Relaxed structures: amorphous SiO2/HfO2 with an oxide layer of 75% Al and 25% Mg

Each slab has the added oxide between SiO2 below and HfO2 above. Learned potentials melted, quenched and relaxed it. DFT then relaxed only its middle, for up to 12 steps.

A slab (Al6Hf24Mg2O107Si24), relaxed in r2SCAN:
163
Lattice="10.5 0 0 0 10.5 0 0 0 28" pbc="T T F"
O 4.816 9.271 5.084
O 5.303 1.534 5.21
O 2.946 6.941 5.307
O 7.318 10.379 5.295
O 1.127 8.597 5.398
O 5.71 4.229 5.511
Si 5.718 0.02 5.657
O 1.994 0.681 5.727
O 5.503 6.865 5.792
Si 4.252 7.87 5.799
O 0.053 6.23 5.874
O 7.854 5.862 6.009
Si 1.434 7.113 5.992
O 9.991 10.393 6.001
Si 5.011 2.874 6.092
O 3.381 3.003 6.058
O 0.699 2.908 6.167
Si 1.025 9.971 6.226
Si 8.499 0.38 6.307
O 8.59 2.023 6.284
Si 6.28 5.552 6.298
Si 2.096 2.129 6.483
Si 9.253 5.872 6.842
Si 9.8 2.844 7.014
O 5.594 0.103 7.28
O 3.852 8.416 7.266
O 9.397 4.352 7.38
O 5.571 2.79 7.636
O 1.685 7.072 7.612
O 8.112 10.235 7.75
O 1.512 9.627 7.756
O 6.005 5.307 7.899
O 2.183 1.842 8.088
O 9.069 6.907 8.105
Si 2.499 8.381 8.148
O 10.091 1.973 8.351
Si 6.66 10.375 8.462
Si 5.738 3.947 8.775
Si 1.028 2.099 9.203
O 6.264 9.002 9.199
O 4.266 3.953 9.48
O 6.728 1.02 9.634
Si 9.005 6.68 9.711
O 2.719 8.213 9.726
O 1.578 3.484 9.879
O 6.82 3.939 9.923
O 9.299 5.118 10.04
O 7.505 6.917 10.195
O 4.938 6.957 10.232
O 0.905 1.041 10.422
O 8.824 2.57 10.445
Si 6.244 7.904 10.381
Si 2.992 4.08 10.458
Si 8.249 4.065 10.645
O 10.022 7.576 10.6
O 2.704 5.662 10.707
Si 3.417 7.127 10.733
O 8.911 0.077 10.818
Si 7.844 1.304 10.774
Si 10.339 0.473 11.484
O 3.394 3.271 11.84
O 6.297 8.551 11.83
Si 10.142 8.137 12.122
O 0.42 9.573 12.065
O 8.056 4.308 12.217
O 3.342 7.689 12.228
O 7.318 1.623 12.266
O 10.022 1.567 12.729
O 0.72 7.17 12.977
O 8.795 8.158 12.962
O 1.282 4.003 13.098
Si 2.609 3.087 13.258
Al 7.066 8.189 13.338
Mg 6.268 0.931 13.637
Hf 8.665 3.149 13.644
Al 2.442 7.572 13.647
O 2.147 1.593 13.656
Al 0.653 5.478 13.693
Al 0.534 1.339 14.189
O 9.543 5.015 14.207
O 6.309 9.565 14.23
O 6.756 6.754 14.331
O 3.563 3.594 14.536
O 2.18 6.039 14.559
O 7.014 2.731 14.73
O 10.491 10.286 14.672
O 4.793 1.12 14.911
O 3.273 8.505 14.915
O 10.27 2.594 15.197
Mg 8.608 6.246 15.402
Al 3.219 5.059 15.613
Hf 4.875 9.714 15.611
O 8.561 8.344 15.65
Si 9.95 9.215 15.68
Hf 5.252 2.827 15.843
Al 5.923 6.507 15.822
O 0.569 8.066 15.826
O 5.012 4.944 15.936
O 5.821 8.123 16.625
Hf 2.246 8.15 16.811
O 6.374 0.093 16.928
O 2.248 4.303 16.895
O 9.937 5.33 16.885
O 7.209 5.896 16.857
O 3.429 6.566 16.907
Hf 0.257 3.454 16.997
O 3.187 9.871 17.075
O 9.568 10.018 17.064
Hf 7.658 8.965 17.399
O 4.326 1.92 17.571
O 6.511 3.021 17.643
O 1.277 1.815 17.816
O 9.343 2.509 18.009
Hf 6.559 4.855 18.364
O 1.37 7.151 18.39
Hf 2.888 0.761 18.509
Hf 2.708 5.521 18.529
O 8.596 7.706 18.538
Hf 10.021 0.79 18.596
Hf 6.157 1.148 18.577
Hf 9.924 6.26 18.64
O 7.98 10.452 18.985
O 0.96 4.675 19.102
O 4.61 4.909 19.054
O 1.199 10.136 19.103
O 8.323 4.907 19.168
O 4.699 10.395 19.165
O 2.901 0.886 20.724
O 6.396 0.882 20.725
O 9.901 0.881 20.73
O 2.903 6.135 20.731
O 6.398 6.132 20.734
O 9.898 6.131 20.734
O 2.895 3.609 20.926
O 6.397 3.608 20.925
O 9.901 3.604 20.925
O 2.897 8.86 20.929
O 6.399 8.854 20.924
O 9.898 8.856 20.921
Hf 1.148 4.72 21.218
Hf 4.647 4.722 21.219
Hf 8.15 4.721 21.216
Hf 1.147 9.972 21.21
Hf 4.649 9.969 21.212
Hf 8.148 9.97 21.211
Hf 2.897 2.132 22.311
Hf 6.396 2.134 22.309
Hf 9.899 2.135 22.312
Hf 2.898 7.385 22.315
Hf 6.399 7.383 22.316
Hf 9.899 7.388 22.313
O 1.156 0.839 22.684
O 4.65 0.839 22.683
O 8.141 0.842 22.681
O 1.146 3.279 22.744
O 4.644 3.279 22.739
O 8.15 3.281 22.736
O 1.154 6.092 22.688
O 4.648 6.089 22.693
O 8.15 6.091 22.689
O 1.144 8.533 22.738
O 4.649 8.529 22.737
O 8.149 8.533 22.737

A slab (Al6Hf24Mg2O107Si24), relaxed in r2SCAN:
163
Lattice="10.5 0 0 0 10.5 0 0 0 28" pbc="T T F"
O 3.835 1.949 5.127
O 5.42 7.312 5.125
O 4.566 9.791 5.209
O 7.179 9.641 5.287
O 4.214 4.76 5.374
O 2.009 0.063 5.56
O 0.617 8.298 5.617
O 9.753 10.49 5.619
O 2.869 7.014 5.664
Si 5.799 8.831 5.692
Si 3.579 0.453 5.77
O 0.619 5.64 5.753
Si 4.319 6.324 5.869
O 7.817 1.751 5.976
Si 3.627 3.347 5.973
Si 8.202 0.136 6.099
Si 0.658 9.84 6.115
O 2.006 3.444 6.15
Si 1.352 7.005 6.213
O 9.778 3.491 6.261
Si 0.667 4.243 6.583
Si 8.435 2.931 6.961
O 3.978 0.544 7.348
O 5.976 8.555 7.285
O 4.425 3.103 7.368
O 7.401 4.099 7.484
O 4.625 6.351 7.472
O 0.725 9.852 7.724
O 8.092 10.269 7.693
O 1.272 7.04 7.846
Si 4.677 1.736 8.207
O 0.771 4.534 8.181
O 8.822 2.155 8.328
Si 5.634 7.336 8.298
O 6.238 1.427 8.531
Si 7.788 0.97 8.742
O 6.863 6.361 8.747
Si 7.267 4.805 8.907
Si 1.128 5.902 9.027
Si 1.009 9.952 9.267
O 1.075 1.049 9.554
O 4.862 7.969 9.582
O 2.419 9.213 9.584
O 4.003 1.775 9.691
O 8.601 4.646 9.739
O 6.081 4.349 9.939
O 2.55 5.696 9.864
O 0.073 6.38 10.143
O 10.273 9.366 10.137
O 8.119 0.471 10.24
Si 3.698 8.741 10.437
Al 9.14 5.782 10.889
Si 0.976 1.629 11.059
O 0.71 3.197 11.13
O 4.368 10.044 11.135
Si 9.267 10.192 11.142
Si 3.933 1.13 11.184
Si 6.213 5.218 11.308
Si 3.119 6.045 11.337
O 7.375 6.404 11.472
O 3.161 7.658 11.542
O 2.405 1.195 11.735
O 4.687 5.618 11.662
O 10.256 0.83 11.826
O 4.86 1.916 12.237
O 8.584 9.247 12.211
O 6.789 4.156 12.433
O 9.535 5.117 12.479
O 2.264 5.23 12.499
Al 0.51 4.016 12.621
Mg 7.517 7.885 12.862
Al 5.709 2.972 13.247
Al 8.319 4.079 13.476
O 1.718 3.063 13.711
O 9.789 3.144 13.781
Al 2.952 4.312 13.89
O 7.195 2.389 14.057
O 4.685 4.107 14.172
O 6.198 7.643 14.326
O 0.974 9.049 14.546
O 4.086 9.227 14.693
O 9.621 0.549 14.944
O 7.687 4.873 14.928
O 6.505 10.354 15.037
Hf 0.492 2.196 15.071
Si 5.609 8.97 15.108
Mg 5.788 5.679 15.156
O 8.874 8.483 15.245
Al 2.488 9.599 15.187
O 2.251 4.936 15.333
Si 10.139 9.491 15.305
O 2.132 0.839 15.468
Hf 7.724 1.313 15.549
O 9.365 2.801 16.402
O 5.849 8.553 16.695
O 6.797 2.707 16.833
O 9.447 6.155 16.783
O 1.342 2.784 16.904
Hf 8.163 4.474 16.858
O 0.026 9.702 16.892
O 4.442 5.473 17.001
O 6.875 6.154 16.979
Hf 8.074 7.816 16.956
O 2.626 9.303 16.987
Hf 2.643 4.642 17.146
Hf 2.701 1.128 17.402
O 1.857 6.615 17.361
O 7.903 9.819 17.643
O 4.595 0.603 17.783
O 3.712 2.935 17.794
Si 2.524 8.008 17.958
Hf 5.594 2.595 18.441
Hf 5.955 9.753 18.43
Hf 10.467 2.773 18.512
Hf 0.045 6.262 18.481
Hf 5.471 6.329 18.485
O 9.34 4.458 18.61
O 3.971 7.772 18.634
O 9.259 7.854 18.658
Hf 9.817 9.88 18.688
O 9.307 1.262 18.795
O 1.458 1.033 18.945
O 1.407 4.55 18.922
O 6.376 4.46 18.94
O 6.675 7.904 19.023
O 6.651 1.037 19.109
O 1.316 8.193 19.052
O 0.196 2.753 20.65
O 5.441 2.769 20.648
O 5.444 6.259 20.649
O 0.193 9.762 20.644
O 5.443 9.757 20.641
O 0.199 6.256 20.651
O 2.72 2.763 20.848
O 7.97 2.763 20.843
O 2.723 6.26 20.844
O 7.975 6.257 20.838
O 2.72 9.761 20.837
O 7.967 9.758 20.848
Hf 1.605 1.01 21.13
Hf 6.857 1.011 21.13
Hf 1.607 4.511 21.136
Hf 6.854 4.511 21.133
Hf 1.607 8.011 21.128
Hf 6.856 8.006 21.13
Hf 4.191 2.762 22.234
Hf 9.441 2.758 22.232
Hf 4.192 6.261 22.234
Hf 9.44 6.257 22.231
Hf 4.191 9.76 22.225
Hf 9.443 9.758 22.229
O 0.234 1.006 22.604
O 5.483 1.012 22.597
O 0.234 4.506 22.606
O 5.485 4.514 22.608
O 0.234 8.013 22.598
O 5.484 8.011 22.601
O 3.044 1.009 22.656
O 8.294 1.011 22.657
O 3.043 4.514 22.665
O 8.293 4.511 22.66
O 3.044 8.014 22.655
O 8.294 8.004 22.657

A slab (Al6Hf24Mg2O107Si24), relaxed in r2SCAN:
163
Lattice="10.5 0 0 0 10.5 0 0 0 28" pbc="T T F"
O 3.696 0.195 5.134
O 1.957 2.213 5.172
O 0.95 10.071 5.221
O 6.264 9.827 5.335
O 7.103 7.134 5.508
O 8.821 9.131 5.517
Si 2.177 0.62 5.595
O 6.562 4.452 5.602
O 9.173 5.46 5.598
O 1.336 4.87 5.688
O 0.394 7.495 5.849
O 3.919 3.954 5.947
Si 5.102 0.3 5.991
Si 2.313 3.588 6.038
Si 7.601 5.665 6.045
Si 7.304 8.705 5.963
Si 10.387 9.056 6.005
O 5.554 1.892 6.111
Si 0.138 5.901 6.199
Si 5.445 3.518 6.405
O 2.238 0.575 7.203
O 10.259 9.547 7.548
O 4.855 10.169 7.475
O 2.057 3.175 7.586
O 6.982 8.707 7.576
O 7.612 5.646 7.667
O 0.058 5.784 7.814
O 5.776 3.847 7.995
Si 1.889 1.726 8.271
Si 5.565 8.991 8.341
O 4.657 7.613 8.38
O 0.335 1.472 8.667
Si 6.919 4.729 8.799
O 2.107 7.191 8.869
Si 10.296 10.442 8.877
Si 0.776 6.282 9.107
O 2.953 1.717 9.472
Si 3.597 7.068 9.54
O 8.866 0.133 9.609
O 7.898 3.725 9.696
O 1.143 4.826 9.735
O 5.825 9.388 9.887
O 0.857 9.838 10.005
O 10.251 7.041 10.118
O 6.559 5.585 10.182
O 3.53 5.59 10.274
O 3.855 7.948 10.869
Si 3.31 1.441 11.02
Si 2.157 5.012 10.961
Si 7.571 4.573 11.092
Si 4.838 9.195 11.172
O 3.917 10.467 11.24
Si 8.606 10.495 11.207
O 8.06 9.004 11.452
O 4.479 2.363 11.578
O 8.942 5.302 11.631
Si 10.156 6.394 11.602
Si 1.01 10.311 11.566
O 1.855 1.19 11.756
O 2.386 3.723 11.819
O 7.715 1.126 11.938
O 1.196 5.934 11.977
O 10.003 0.103 12.093
O 6.817 3.857 12.325
O 1.65 9.147 12.514
O 5.56 8.988 12.648
O 9.817 7.472 12.777
Al 5.452 2.901 12.861
Al 7.264 8.716 12.9
Al 2.5 3.746 13.501
Al 7.673 1.261 13.673
O 4.208 3.626 13.947
O 7.492 7.223 13.883
O 5.961 1.589 14.044
Si 2.016 9.34 14.078
Si 9.15 6.982 14.153
O 7.545 9.963 14.176
O 1.286 2.896 14.344
O 3.492 9.976 14.256
O 9.452 5.518 14.594
O 0.982 10.454 14.703
O 2.486 5.129 14.758
O 5.313 5.694 14.789
Hf 5.341 10.095 14.773
O 8.843 1.729 14.878
O 1.885 7.999 14.972
Mg 9.509 10.188 15.005
Mg 0.467 4.584 15.225
Si 4.057 4.822 15.178
Al 6.457 6.819 15.296
O 9.403 8.134 15.307
Hf 1.318 1.644 15.861
O 5.612 8.26 15.879
O 4.947 0.354 16.498
O 4.166 3.85 16.495
O 0.192 3.232 16.719
O 7.099 3.558 16.721
O 7.43 6.37 16.722
O 10.213 0.644 16.762
O 3.743 6.288 16.845
Hf 1.941 7.287 16.805
O 2.911 1.478 16.905
O 0.312 5.926 16.85
O 7.208 1.047 16.958
Hf 8.795 2.319 16.97
Hf 5.5 2.363 17.09
Hf 9.221 7.348 17.239
Al 4.83 7.734 17.55
O 3.224 8.682 17.547
O 0.481 8.433 17.678
O 8.547 9.046 18.061
Hf 3.645 0.022 18.231
Hf 7.176 4.956 18.324
Hf 3.685 4.871 18.423
O 8.91 3.806 18.466
Hf 0.381 4.617 18.465
O 5.461 9.09 18.515
Hf 10.449 10.181 18.496
Hf 7.018 10.27 18.475
O 2.089 3.69 18.59
O 5.456 3.775 18.651
O 1.937 6.236 18.838
O 5.385 6.395 18.763
O 1.754 0.492 18.904
O 8.878 1.052 18.908
O 5.322 1.188 18.861
O 8.869 6.296 18.899
O 0.119 5.12 20.526
O 3.622 5.122 20.527
O 7.123 5.121 20.524
O 0.117 10.371 20.528
O 3.614 10.371 20.527
O 7.119 10.371 20.527
O 0.122 2.399 20.726
O 3.623 2.399 20.727
O 7.125 2.4 20.724
O 0.122 7.649 20.722
O 7.12 7.649 20.719
O 3.622 7.65 20.722
Hf 1.871 1.287 21.013
Hf 5.374 1.289 21.012
Hf 8.872 1.287 21.014
Hf 1.872 6.538 21.009
Hf 5.371 6.538 21.007
Hf 8.871 6.537 21.006
Hf 0.122 3.873 22.114
Hf 3.623 3.873 22.114
Hf 7.125 3.876 22.112
Hf 0.12 9.123 22.112
Hf 3.62 9.125 22.112
Hf 7.12 9.122 22.111
O 1.871 2.727 22.541
O 5.375 2.729 22.538
O 8.873 2.73 22.538
O 1.873 5.168 22.482
O 5.374 5.17 22.481
O 8.871 5.172 22.485
O 1.871 7.978 22.534
O 5.371 7.978 22.535
O 8.869 7.979 22.531
O 1.869 10.419 22.486
O 5.368 10.42 22.484
O 8.87 10.42 22.488

A slab (Al6Hf24Mg2O107Si24), relaxed in r2SCAN:
163
Lattice="10.5 0 0 0 10.5 0 0 0 28" pbc="T T F"
O 8.274 3.358 5.005
O 6.327 1.685 5.086
O 5.627 4.313 5.32
O 10.084 5.055 5.414
O 4.597 10.316 5.446
O 1.891 0.118 5.545
Si 6.782 3.162 5.577
O 0.167 2.249 5.72
O 9.786 10.264 5.846
Si 9.652 3.538 5.861
O 1.067 7.062 5.867
O 9.02 7.674 5.886
O 7.184 9.766 5.949
Si 5.993 0.391 6.014
O 3.271 8.268 6.086
Si 0.534 0.724 6.249
O 3.303 5.57 6.162
Si 10.114 6.482 6.224
Si 3.222 9.884 6.167
Si 8.67 9.215 6.377
Si 4.653 4.762 6.586
Si 2.508 6.942 6.579
O 6.888 3.154 7.205
O 4.352 3.371 7.423
O 9.363 3.619 7.444
O 5.704 0.952 7.538
O 5.41 5.811 7.552
O 3.261 10.345 7.719
O 9.987 6.098 7.816
O 0.81 0.624 7.878
Si 5.638 2.513 8.011
O 8.748 9.251 7.998
O 2.224 7.022 8.171
Si 9.175 4.836 8.483
O 6.569 7.898 8.496
O 7.698 5.417 8.747
Si 2.168 0.381 8.768
Si 6.348 6.304 8.752
Si 7.696 8.888 9.189
O 1.664 9.397 9.408
O 2.649 1.661 9.587
O 5.817 2.775 9.572
Si 1.971 7.798 9.596
O 6.875 10.154 9.81
O 9.92 4.495 9.864
O 5.748 5.991 10.221
O 0.896 6.744 10.295
O 1.985 4.221 10.358
O 8.446 8.23 10.483
Si 0.69 5.181 10.633
O 3.169 7.852 10.698
Si 2.465 2.72 10.83
Si 5.552 2.717 11.154
O 4.531 9.992 11.183
Si 6.099 10.287 11.238
O 3.986 2.901 11.434
O 6.272 1.366 11.687
O 1.346 2.128 11.805
Si 6.139 5.731 11.763
Si 3.293 9.088 11.777
O 6.474 3.972 11.894
O 2.042 10.034 11.966
Si 8.04 8.167 12.088
O 0.157 4.934 12.169
O 7.43 6.609 12.236
O 6.756 9.207 12.26
O 4.858 5.887 12.629
Mg 10.31 2.907 12.669
Al 1.573 0.672 13.2
O 3.623 8.406 13.227
O 9.114 8.647 13.166
O 2.095 6.142 13.408
Al 7.107 3.414 13.605
O 10.356 1.14 13.726
Si 0.779 5.325 13.682
Al 3.739 6.633 13.663
O 8.81 3.313 13.945
O 2.856 1.544 13.969
O 5.875 2.36 14.235
O 1.095 3.775 14.183
O 6.688 4.786 14.617
O 10.062 5.886 14.571
O 1.273 9.742 14.571
Hf 9.662 9.838 14.848
Al 2.681 2.996 14.858
O 3.781 4.451 15.032
O 4.504 7.218 15.205
Mg 6.122 8.481 15.194
O 7.51 10.133 15.192
Hf 2.995 9.046 15.302
O 4.745 10.046 15.391
Hf 10.218 2.438 15.533
Hf 8.402 5.38 15.544
O 7.685 7.237 15.481
Al 5.418 3.781 15.583
Hf 6.101 0.982 15.744
O 2.127 7.199 15.909
O 9.62 0.791 16.241
O 1.598 2.385 16.209
O 6.875 2.888 16.438
O 4.335 2.385 16.487
O 9.927 8.518 16.592
O 9.557 3.952 16.7
Hf 3.758 5.954 16.736
O 5.418 4.837 17.162
O 6.181 8.537 17.2
O 2.522 9.34 17.263
Hf 8.12 7.93 17.364
O 2.516 4.542 17.487
Hf 1.136 7.752 17.55
O 8.421 6.005 17.627
Hf 2.833 2.567 17.843
O 6.134 0.989 17.929
Hf 6.109 3.15 18.277
O 2.949 6.726 18.41
O 0.439 6.174 18.647
O 2.377 0.901 18.682
Hf 9.572 4.584 18.669
Hf 5.978 9.737 18.765
Si 2.532 9.851 18.982
Al 1.995 5.285 19.057
O 4.289 3.185 19.176
O 7.85 3.558 19.153
O 0.869 3.694 19.182
O 7.74 8.816 19.163
O 1.154 8.942 19.203
O 4.081 9.224 19.215
O 2.518 4.837 20.846
O 6.019 4.841 20.847
O 9.51 4.842 20.848
O 2.518 10.086 20.841
O 6.019 10.09 20.843
O 9.509 10.09 20.843
O 2.521 2.311 21.037
O 6.022 2.313 21.043
O 9.52 2.314 21.041
O 2.52 7.56 21.039
O 6.02 7.562 21.043
O 9.519 7.563 21.041
Hf 0.771 3.426 21.329
Hf 4.271 3.426 21.328
Hf 7.77 3.431 21.331
Hf 0.771 8.674 21.325
Hf 4.272 8.675 21.326
Hf 7.77 8.68 21.329
Hf 2.521 0.839 22.424
Hf 6.021 0.84 22.428
Hf 9.519 0.841 22.427
Hf 2.52 6.089 22.429
Hf 6.021 6.091 22.432
Hf 9.519 6.092 22.432
O 0.769 4.796 22.8
O 4.27 4.795 22.802
O 7.768 4.797 22.81
O 0.768 10.045 22.794
O 4.27 10.045 22.797
O 7.769 10.046 22.804
O 0.772 1.986 22.853
O 4.27 1.986 22.854
O 7.771 1.988 22.855
O 0.771 7.238 22.854
O 4.27 7.238 22.856
O 7.772 7.239 22.857

A slab (Al6Hf24Mg2O107Si24), relaxed in r2SCAN:
163
Lattice="10.5 0 0 0 10.5 0 0 0 29" pbc="T T F"
O 10.432 10.447 5.329
O 2.629 0.649 5.43
O 0.204 5.222 5.427
O 2.8 4.302 5.547
O 7.85 9.579 5.452
O 0.784 2.546 5.607
O 8.093 5.905 5.618
O 5.471 4.987 5.659
O 6.049 7.687 5.811
O 9.876 7.841 5.78
O 5.212 10.276 5.826
Si 1.084 0.961 5.91
Si 1.238 4.073 6.008
Si 9.383 9.387 6.022
O 4.524 2.376 6.142
Si 6.55 6.152 6.125
Si 9.622 6.257 6.127
Si 4.257 4.004 6.242
Si 6.425 9.243 6.21
Si 4.026 0.804 6.298
O 1.032 0.646 7.498
O 1.184 4.244 7.62
O 9.28 9.691 7.627
O 6.723 6.075 7.719
O 9.85 6.064 7.746
O 3.598 0.367 7.832
O 4.113 4.438 7.799
O 6.734 9.429 7.812
Si 2.177 0.593 8.62
Si 0.467 5.274 8.64
Si 8.024 10.09 8.576
O 7.815 1.216 8.666
O 5.628 2.714 8.945
O 2.794 2.218 9.029
Si 4.056 3.264 8.972
O 4.419 6.662 9.107
O 1.75 6.139 9.171
Si 6.043 6.362 9.217
Si 6.963 2.105 9.678
O 10.147 4.72 9.928
Si 3.196 5.959 9.876
O 6.71 7.614 9.927
O 8.333 9.511 10.039
O 1.952 10.378 9.992
O 8.068 3.167 10.147
O 3.526 4.321 10.192
O 6.128 5.16 10.323
O 6.503 1.082 10.789
Si 9.129 4.002 11.021
Si 7.6 8.424 11.022
O 4.325 10.317 11.257
Si 2.769 0.2 11.407
O 3.045 6.552 11.374
Si 5.794 0.14 11.843
Mg 2.87 3.486 11.9
Si 6.448 4.803 11.903
O 8.525 7.536 11.907
O 2.566 1.645 11.998
O 8.101 4.883 11.976
O 6.607 9.276 12.019
O 10.101 3.295 12.078
O 5.846 3.29 12.185
O 2.147 9.483 12.255
Si 2.17 6.36 12.705
O 0.806 7.282 12.706
O 1.658 4.827 12.78
O 9.997 9.569 12.92
O 5.769 5.728 13.04
Si 0.949 8.884 13.067
O 5.764 0.968 13.248
O 8.501 1.332 13.449
Al 0.23 3.997 13.521
Mg 9.227 6.827 13.479
Si 5.233 2.545 13.612
O 3.913 3.716 13.617
Si 9.217 0.026 13.964
O 3.137 6.766 13.955
O 9.83 5.178 14.432
O 1.437 8.928 14.593
O 6.422 2.9 14.74
Hf 4.641 5.415 14.719
O 4.146 1.777 14.761
O 0.947 2.937 14.772
Al 7.379 1.345 14.885
O 8.073 9.988 15.025
O 10.397 0.358 15.102
Al 2.758 2.858 15.183
O 9.734 7.719 15.363
Hf 2.885 7.975 15.747
Al 10.313 1.992 15.846
O 6.351 5.241 15.755
O 8.575 2.43 15.908
Al 0.127 9.202 15.923
O 3.314 4.306 16.032
O 4.062 9.486 16.136
Al 7.296 3.734 16.258
Hf 10.127 5.952 16.331
O 1.631 6.379 16.301
O 4.403 6.756 16.291
O 6.464 0.717 16.376
Hf 4.462 0.793 16.509
O 2.488 1.662 16.508
O 1.522 8.842 17.003
O 8.368 4.992 17.104
Hf 7.631 9.7 17.2
O 6.686 8.065 17.351
O 9.637 9.524 17.445
O 0.14 1.594 17.5
Hf 6.137 6.167 17.566
O 6.242 3.431 17.68
O 0.47 4.628 17.759
Hf 2.473 5.225 17.803
O 9.756 6.901 18.221
O 4.222 1.35 18.426
Hf 2.078 1.585 18.464
O 4.532 5.316 18.478
Hf 0.554 8.346 18.668
O 2.92 3.444 18.93
O 1.852 6.807 19.044
O 7.759 0.102 19.065
Hf 9.463 1.399 19.097
Hf 4.971 3.325 19.133
Hf 9.082 5.001 19.093
O 1.46 10.262 19.215
O 8.581 3.069 19.258
O 7.291 6.147 19.333
O 0.741 2.584 19.674
O 0.033 5.178 20.675
O 5.499 8.486 20.698
O 5.448 4.392 20.849
O 0.181 8.355 20.775
O 10.31 0.809 20.851
O 2.704 8.47 20.893
O 2.721 1.352 21.038
O 5.515 1.504 20.95
O 2.781 5.008 20.952
Hf 1.881 3.215 21.18
O 7.976 4.708 21.242
Hf 1.674 6.67 21.198
Hf 6.707 10.165 21.186
Hf 1.592 10.166 21.263
Hf 6.917 6.535 21.369
O 7.952 8.56 21.413
O 8.026 1.076 21.838
Hf 6.828 3.013 22.328
Hf 4.191 8.443 22.307
Hf 9.555 4.894 22.426
Hf 4.31 5.144 22.461
Hf 9.613 8.235 22.464
Hf 4.243 1.256 22.56
Hf 9.788 1.556 22.559
O 3.467 3.22 22.63
O 0.551 3.22 22.706
O 5.539 6.972 22.743
O 0.36 6.646 22.768
O 3.047 6.761 22.797
O 5.486 9.979 22.756
O 8.421 6.586 22.887
O 2.936 10.103 22.869
O 10.459 10.131 22.912
O 5.999 4.499 23.247
O 8.638 3.166 23.268
O 5.768 1.947 23.568

A slab (Al6Hf24Mg2O107Si24), relaxed in r2SCAN:
163
Lattice="10.5 0 0 0 10.5 0 0 0 28" pbc="T T F"
O 8.019 7.15 5.029
O 6.321 9.27 5.135
O 5.318 6.712 5.281
O 4.869 4.063 5.422
O 8.17 0.663 5.484
Si 6.573 7.713 5.607
O 5.598 1.404 5.656
O 0.346 6.641 5.676
O 3.066 2.214 5.834
Si 6.651 0.181 5.921
O 2.818 5.676 5.928
Si 4.449 5.534 6.022
O 0.367 1.914 6.073
Si 9.285 6.987 6.068
Si 4.62 2.615 6.154
Si 9.27 1.555 6.35
O 8.524 3.012 6.254
O 1.88 10.378 6.4
Si 1.857 1.486 6.631
Si 1.638 6.504 6.678
O 9.398 8.479 6.72
O 8.886 5.684 6.95
O 2.342 7.92 6.998
O 6.735 7.722 7.227
Si 8.494 4.187 7.366
O 6.513 10.289 7.519
O 4.791 5.529 7.617
Si 1.972 9.331 7.633
O 9.37 0.597 7.673
O 4.869 2.918 7.756
Si 9.541 9.507 7.976
O 7.057 4.287 8.067
O 1.124 5.967 8.145
O 2.27 1.735 8.219
Si 6.81 8.898 8.337
O 9.59 3.572 8.394
Si 5.484 4.293 8.411
O 0.569 9.319 8.469
O 3.149 9.835 8.625
O 8.33 9.043 8.953
Si 2.804 0.746 9.435
O 5.857 8.591 9.602
Si 1.313 5.731 9.708
O 2.488 4.63 9.941
Si 9.777 3.739 9.982
O 5.103 4.302 9.965
O 4.038 1.335 10.34
O 10.407 5.217 10.316
O 1.783 7.111 10.435
O 1.615 0.468 10.499
O 0.358 2.69 10.479
O 8.325 3.517 10.583
Si 3.803 4.545 10.872
Si 5.463 8.815 11.163
O 3.828 8.639 11.306
Si 0.711 1.445 11.427
O 3.991 6.063 11.524
Si 2.935 7.339 11.536
O 6.194 2.345 11.553
O 5.765 10.317 11.626
Si 5.025 1.252 11.664
O 9.806 0.783 11.911
Si 7.382 3.382 11.871
O 6.775 4.869 12.116
O 3.58 3.721 12.23
O 6.171 7.787 12.181
O 1.452 1.882 12.755
O 2.348 7.095 13.036
O 4.294 1.407 13.132
O 8.274 2.928 13.128
Si 9.756 0.004 13.322
O 0.526 9.482 13.258
Mg 3.427 5.386 13.443
Hf 6.61 6.303 13.385
Al 2.812 2.55 13.523
O 8.348 9.721 13.506
O 2.11 4.238 14.239
O 8.323 5.54 14.201
O 5.18 5.215 14.323
Hf 1.022 7.989 14.363
Al 8.606 3.81 14.541
O 0.198 6.071 14.725
O 9.809 0.757 14.831
Mg 4.806 1.035 15.052
O 2.898 1.969 15.239
O 7.168 7.59 15.199
O 10.243 3.578 15.341
Si 0.966 4.725 15.257
Al 9.013 6.668 15.41
O 9.761 8.27 15.441
O 2.465 8.482 15.486
Hf 8.119 9.701 15.47
O 6.625 0.543 15.704
O 7.284 3.469 15.657
Al 5.662 4.175 15.691
O 5.072 2.665 16.473
O 1.622 5.254 16.633
O 4.119 0.094 16.747
Hf 10.391 1.738 16.661
Al 2.676 9.532 16.771
O 5.446 5.464 16.87
O 8.474 5.918 16.941
O 1.436 0.304 17.103
O 8.779 0.513 17.075
Hf 7.087 1.962 17.245
Hf 6.658 7.145 17.208
Hf 3.083 1.971 17.255
O 7.869 8.71 17.444
O 1.255 2.872 17.635
O 8.954 2.922 17.653
O 5.239 8.223 17.938
O 3.485 3.552 18.453
Hf 1.722 4.765 18.542
O 2.779 9.081 18.463
O 6.659 3.505 18.594
Hf 8.502 4.708 18.552
Hf 5.011 4.752 18.706
Hf 8.909 9.796 18.735
Hf 4.771 9.957 18.655
O 6.599 0.617 18.833
O 10.479 8.736 18.762
Al 1.268 9.959 18.926
O 10.326 5.422 19.041
O 10.386 0.764 19.129
O 3.376 0.971 19.115
O 3.303 5.952 19.12
O 6.851 6.09 19.066
O 1.542 4.846 20.748
O 1.537 10.097 20.743
O 5.047 10.098 20.744
O 8.542 10.1 20.743
O 5.037 4.848 20.751
O 8.547 4.85 20.75
O 1.546 2.125 20.931
O 5.04 2.126 20.937
O 8.543 2.125 20.937
O 1.543 7.372 20.941
O 5.042 7.374 20.939
O 8.54 7.374 20.939
Hf 3.292 1.008 21.222
Hf 6.792 1.009 21.225
Hf 10.294 1.006 21.224
Hf 3.292 6.255 21.233
Hf 6.791 6.258 21.23
Hf 10.291 6.255 21.233
Hf 1.544 3.59 22.329
Hf 5.041 3.591 22.332
Hf 8.545 3.591 22.33
Hf 1.542 8.841 22.328
Hf 5.043 8.842 22.328
Hf 8.542 8.845 22.328
O 3.288 4.881 22.707
O 6.792 4.884 22.701
O 10.296 4.884 22.708
O 3.29 10.132 22.69
O 6.794 10.137 22.7
O 10.291 10.135 22.698
O 3.292 2.438 22.757
O 6.792 2.444 22.753
O 10.296 2.441 22.75
O 3.294 7.692 22.759
O 6.79 7.695 22.757
O 10.29 7.694 22.756
